Relaxed crystal structures

SrCaZnF6 (Cmc21), relaxed in r2SCAN:
{"group": "Cmc2_1", "cell": {"a": 3.983, "b": 22.373, "c": 5.523}, "sites": [["Zn", "4a", 0, 0.0547, 0], ["Sr", "4a", 0, 0.6112, 0.4452], ["Ca", "4a", 0, 0.211, 0.9365], ["F", "4a", 0, 0.0255, 0.3603], ["F", "4a", 0, 0.114, 0.7236], ["F", "4a", 0, 0.1322, 0.2036], ["F", "4a", 0, 0.5589, 0.0188], ["F", "4a", 0, 0.7106, 0.1735], ["F", "4a", 0, 0.704, 0.6845]]}

SrCdZnF6 (Cmc21), relaxed in r2SCAN:
{"group": "Cmc2_1", "cell": {"a": 3.985, "b": 22.224, "c": 5.492}, "sites": [["Zn", "4a", 0, 0.055, 0], ["Sr", "4a", 0, 0.6117, 0.4491], ["Cd", "4a", 0, 0.2119, 0.9441], ["F", "4a", 0, 0.0261, 0.362], ["F", "4a", 0, 0.1144, 0.7235], ["F", "4a", 0, 0.1334, 0.2031], ["F", "4a", 0, 0.5589, 0.019], ["F", "4a", 0, 0.7109, 0.1859], ["F", "4a", 0, 0.704, 0.6983]]}

Sr2ZnF6 (Ccce), relaxed in r2SCAN:
{"group": "Ccce", "origin": 1, "cell": {"a": 5.728, "b": 16.343, "c": 5.731}, "sites": [["Zn", "4a", 0, 0, 0], ["Sr", "8f", 0, 0.3387, 0], ["F", "8h", 0.25, 0.25, 0.256], ["F", "16i", 0.1787, 0.078, 0.1783]]}

SrCdZnF6 (Aea2), relaxed in r2SCAN:
{"group": "Aea2", "cell": {"a": 5.534, "b": 5.517, "c": 16.085}, "sites": [["Zn", "4a", 0, 0, 0], ["Sr", "4a", 0, 0, 0.6696], ["Cd", "4a", 0, 0, 0.3449], ["F", "8b", 0.1786, 0.1789, 0.0831], ["F", "8b", 0.1915, -0.1974, -0.0751], ["F", "8b", 0.2646, 0.2573, 0.2632]]}

SrCaZnF6 (Cmcm), relaxed in r2SCAN:
{"group": "Cmcm", "cell": {"a": 3.931, "b": 31.76, "c": 3.874}, "sites": [["Zn", "4c", 0, 0.0394, 0.25], ["Sr", "4c", 0, 0.3811, 0.25], ["Ca", "4c", 0, 0.2075, 0.25], ["F", "4c", 0, 0.9722, 0.25], ["F", "4c", 0, 0.55, 0.25], ["F", "4c", 0, 0.1021, 0.25], ["F", "4c", 0, 0.6659, 0.25], ["F", "4c", 0, 0.835, 0.25], ["F", "4c", 0, 0.7501, 0.25]]}

SrCaZnF6 (Cmc21), relaxed in LDA:
{"group": "Cmc2_1", "cell": {"a": 3.913, "b": 21.934, "c": 5.401}, "sites": [["Zn", "4a", 0, 0.0546, 0], ["Sr", "4a", 0, 0.6117, 0.4451], ["Ca", "4a", 0, 0.2111, 0.9355], ["F", "4a", 0, 0.0269, 0.3662], ["F", "4a", 0, 0.115, 0.7235], ["F", "4a", 0, 0.1329, 0.205], ["F", "4a", 0, 0.559, 0.0196], ["F", "4a", 0, 0.71, 0.1734], ["F", "4a", 0, 0.7045, 0.6852]]}

Sr2ZnF6 (C2/c), relaxed in r2SCAN:
{"group": "C2/c", "cell": {"a": 12.756, "b": 5.459, "c": 8.69, "beta": 112.12}, "sites": [["Zn", "4e", 0, 0.0378, 0.25], ["Sr", "8f", 0.3329, -0.0071, 0.4324], ["F", "8f", 0, 0.2538, 0.4251], ["F", "8f", 0.1295, 0.827, 0.342], ["F", "8f", 0.2182, 0.3507, 0.3433]]}

Sr2MgF6 (C2/c), relaxed in r2SCAN:
{"group": "C2/c", "cell": {"a": 12.449, "b": 5.486, "c": 8.453, "beta": 110.62}, "sites": [["Mg", "4e", 0, 0.0358, 0.25], ["Sr", "8f", 0.3359, -0.0055, 0.43], ["F", "8f", 0.0036, 0.2361, 0.4382], ["F", "8f", 0.1288, 0.8092, 0.3301], ["F", "8f", 0.1917, 0.3001, 0.3316]]}

SrCaZnF6 (Cmcm), relaxed in r2SCAN:
{"group": "Cmcm", "cell": {"a": 4.036, "b": 22.709, "c": 5.516}, "sites": [["Zn", "4c", 0, 0.06, 0.25], ["Sr", "4c", 0, 0.3835, 0.25], ["Ca", "4c", 0, 0.2108, 0.25], ["F", "4a", 0, 0, 0], ["F", "8f", 0, 0.1264, -0.0018], ["F", "4c", 0, 0.5724, 0.25], ["F", "8f", 0, 0.7086, 0.0042]]}

SrCdZnF6 (Cmcm), relaxed in r2SCAN:
{"group": "Cmcm", "cell": {"a": 4.046, "b": 22.489, "c": 5.486}, "sites": [["Zn", "4c", 0, 0.0609, 0.25], ["Sr", "4c", 0, 0.3835, 0.25], ["Cd", "4c", 0, 0.2118, 0.25], ["F", "4a", 0, 0, 0], ["F", "8f", 0, 0.1278, -0.0013], ["F", "4c", 0, 0.5724, 0.25], ["F", "8f", 0, 0.7088, 0.0055]]}
